Relaxed surfaces of TlBiTe2 (R-3m)

Miller indices refer to the conventional cell with roughly a = 4.5 Å, c = 23.5 Å. A slab's termination, or an adsorbate's site, needn't be the most stable one. Unless it was free, the lattice is the bulk crystal's, which may come from another functional.

A (20-25) slab (14 Bi, 28 Te and 14 Tl atoms), relaxed in r2SCAN+rVV10:
56
Lattice="9.0448 0 0 -2.2612 16.9749 0 0 0 27.1138" pbc="T T F"
Tl 0.002 0.137 7.389
Te 2.252 2.419 7.625
Te 6.789 2.415 7.631
Bi -0.003 4.306 8.387
Bi 4.526 4.45 8.446
Te 2.271 6.668 8.667
Te 6.771 6.668 8.666
Tl 0.002 9.171 9.057
Tl 4.52 9.158 9.058
Te 2.257 11.724 9.368
Te 6.787 11.722 9.366
Bi -0.001 13.677 10.165
Bi 4.521 13.688 10.162
Te 2.261 15.94 10.483
Te 6.782 15.959 10.478
Tl 2.284 1.429 10.681
Tl 6.762 1.425 10.689
Te 0.001 3.946 11.324
Te 4.523 3.968 11.337
Bi 2.25 6.193 11.638
Bi 6.797 6.193 11.645
Te 0 8.277 12.242
Te 4.522 8.268 12.253
Tl 2.269 10.713 12.443
Tl 6.776 10.711 12.423
Te -0.002 13.196 13.085
Te 4.525 13.202 13.08
Bi 2.257 15.368 13.48
Bi 6.788 15.365 13.634
Te 2.264 0.562 14.029
Te 6.781 0.556 14.034
Tl -0.008 3.046 14.671
Tl 4.53 3.047 14.691
Te 2.261 5.482 14.872
Te 6.784 5.491 14.861
Bi 0.012 7.566 15.476
Bi 4.509 7.565 15.469
Te 2.26 9.812 15.789
Te 6.783 9.791 15.777
Tl -0.022 12.33 16.433
Tl 4.544 12.334 16.425
Te 2.263 14.774 16.635
Te 6.784 14.794 16.631
Bi 2.262 0.082 16.949
Bi 6.785 0.071 16.951
Te 0.004 2.035 17.746
Te 4.519 2.036 17.748
Tl 2.26 4.587 18.057
Tl 6.786 4.601 18.056
Te -0.01 7.09 18.447
Te 4.535 7.09 18.448
Bi 6.78 9.309 18.668
Bi 2.264 9.452 18.726
Te 0.009 11.339 19.489
Te 4.517 11.343 19.483
Tl 2.259 13.621 19.724

A (2 1 -3 10) slab (9 Bi, 18 Te and 9 Tl atoms), relaxed in r2SCAN+rVV10:
36
Lattice="9.4156 0 0 -2.1722 11.7664 0 0 0 25.5321" pbc="T T F"
Te 4.694 0.802 7.314
Tl 7.072 2.939 7.828
Bi 2.792 2.981 8.072
Te 0.312 5.261 8.344
Te 4.702 5.168 8.496
Tl 7.311 7.362 8.993
Bi 2.243 7.271 9.378
Te 0.307 9.566 9.517
Te 4.677 9.489 9.715
Tl 7.191 11.661 9.995
Bi 2.551 11.595 10.134
Te 2.512 2.147 10.842
Te 6.912 2.106 11.002
Tl -0.027 4.319 11.384
Bi 4.831 4.334 11.531
Te 6.903 6.513 12.144
Te 2.516 6.468 12.265
Tl 0 8.691 12.766
Bi 4.708 8.691 12.766
Te 6.9 10.914 13.267
Te 2.513 10.869 13.388
Bi 6.757 1.281 14.001
Tl 2.199 1.296 14.148
Te 4.676 3.509 14.531
Te -0.339 3.468 14.69
Bi 6.865 5.787 15.398
Tl 2.224 5.721 15.537
Te 4.738 7.893 15.817
Te -0.307 7.816 16.015
Bi 7.172 10.111 16.154
Tl 2.104 10.02 16.539
Te 6.885 0.447 17.036
Te 1.86 0.355 17.188
Bi 8.796 2.635 17.46
Tl 4.516 2.676 17.704
Te 6.894 4.813 18.218

A (01-18) slab (14 Bi, 28 Te and 14 Tl atoms), relaxed in r2SCAN+rVV10:
56
Lattice="9.0448 0 0 0 13.0561 0 0 0 30.9118" pbc="T T F"
Tl 9.036 0.269 7.369
Te 0.002 3.388 7.464
Te 4.519 3.48 7.479
Bi 4.526 6.34 7.774
Te 2.19 6.58 9.495
Te 6.847 6.577 9.507
Bi 2.157 3.405 9.569
Bi 6.883 3.396 9.569
Te 2.309 0.296 9.7
Te 6.739 0.294 9.709
Tl 2.285 9.983 9.675
Tl 6.766 9.986 9.67
Bi 0.014 0.276 11.82
Te 9.04 3.421 11.843
Te 4.528 3.409 11.87
Tl 4.512 6.743 11.887
Bi 4.511 0.371 11.958
Tl 0.012 6.742 12.043
Te 0.002 10.131 11.966
Te 4.525 10.148 12.007
Te 2.234 0.242 14.095
Te 6.812 0.244 14.089
Tl 2.299 3.611 14.28
Tl 6.742 3.619 14.307
Bi 2.274 10.207 14.29
Bi 6.769 10.223 14.259
Te 2.261 7.011 14.508
Te 6.781 7.013 14.508
Te 0 10.227 16.404
Te 4.525 10.225 16.404
Tl 4.564 0.563 16.605
Tl 9.007 0.57 16.631
Bi 9.032 7.031 16.622
Bi 4.537 7.015 16.652
Te 0.027 3.939 16.817
Te 4.494 3.938 16.823
Te 2.259 7.107 18.946
Te 6.781 7.09 18.905
Tl 2.249 10.495 18.869
Te 6.778 0.772 19.042
Bi 6.795 3.81 18.954
Tl 6.794 10.494 19.025
Te 2.266 0.76 19.069
Bi 2.247 3.906 19.092
Te 4.567 3.888 21.203
Te 8.997 3.886 21.212
Tl 4.54 7.252 21.241
Tl 9.021 7.255 21.237
Bi 0.104 0.777 21.343
Bi 4.423 0.786 21.343
Te 0.071 10.657 21.417
Te 4.459 10.66 21.405
Bi 6.78 10.898 23.138
Te 6.787 0.702 23.433
Te 2.26 0.793 23.448
Tl 2.27 3.913 23.543

A (01-12) slab (4 Bi, 8 Te and 4 Tl atoms), relaxed in r2SCAN+rVV10:
16
Lattice="4.5224 0 0 0 8.2584 0 0 0 29.2031" pbc="T T F"
Te 0 0.427 7.211
Tl 0 5.973 8.946
Bi 2.261 1.334 8.979
Te 0 2.951 10.828
Te 2.261 7.365 10.95
Tl 2.261 4.394 12.65
Bi 0 0.632 12.788
Te 2.261 1.682 14.6
Te 0 6.167 14.603
Bi 2.261 7.217 16.415
Tl 0 3.455 16.553
Te 0 0.484 18.253
Te 2.261 4.898 18.375
Bi 0 6.515 20.224
Tl 2.261 1.876 20.257
Te 2.261 7.422 21.992
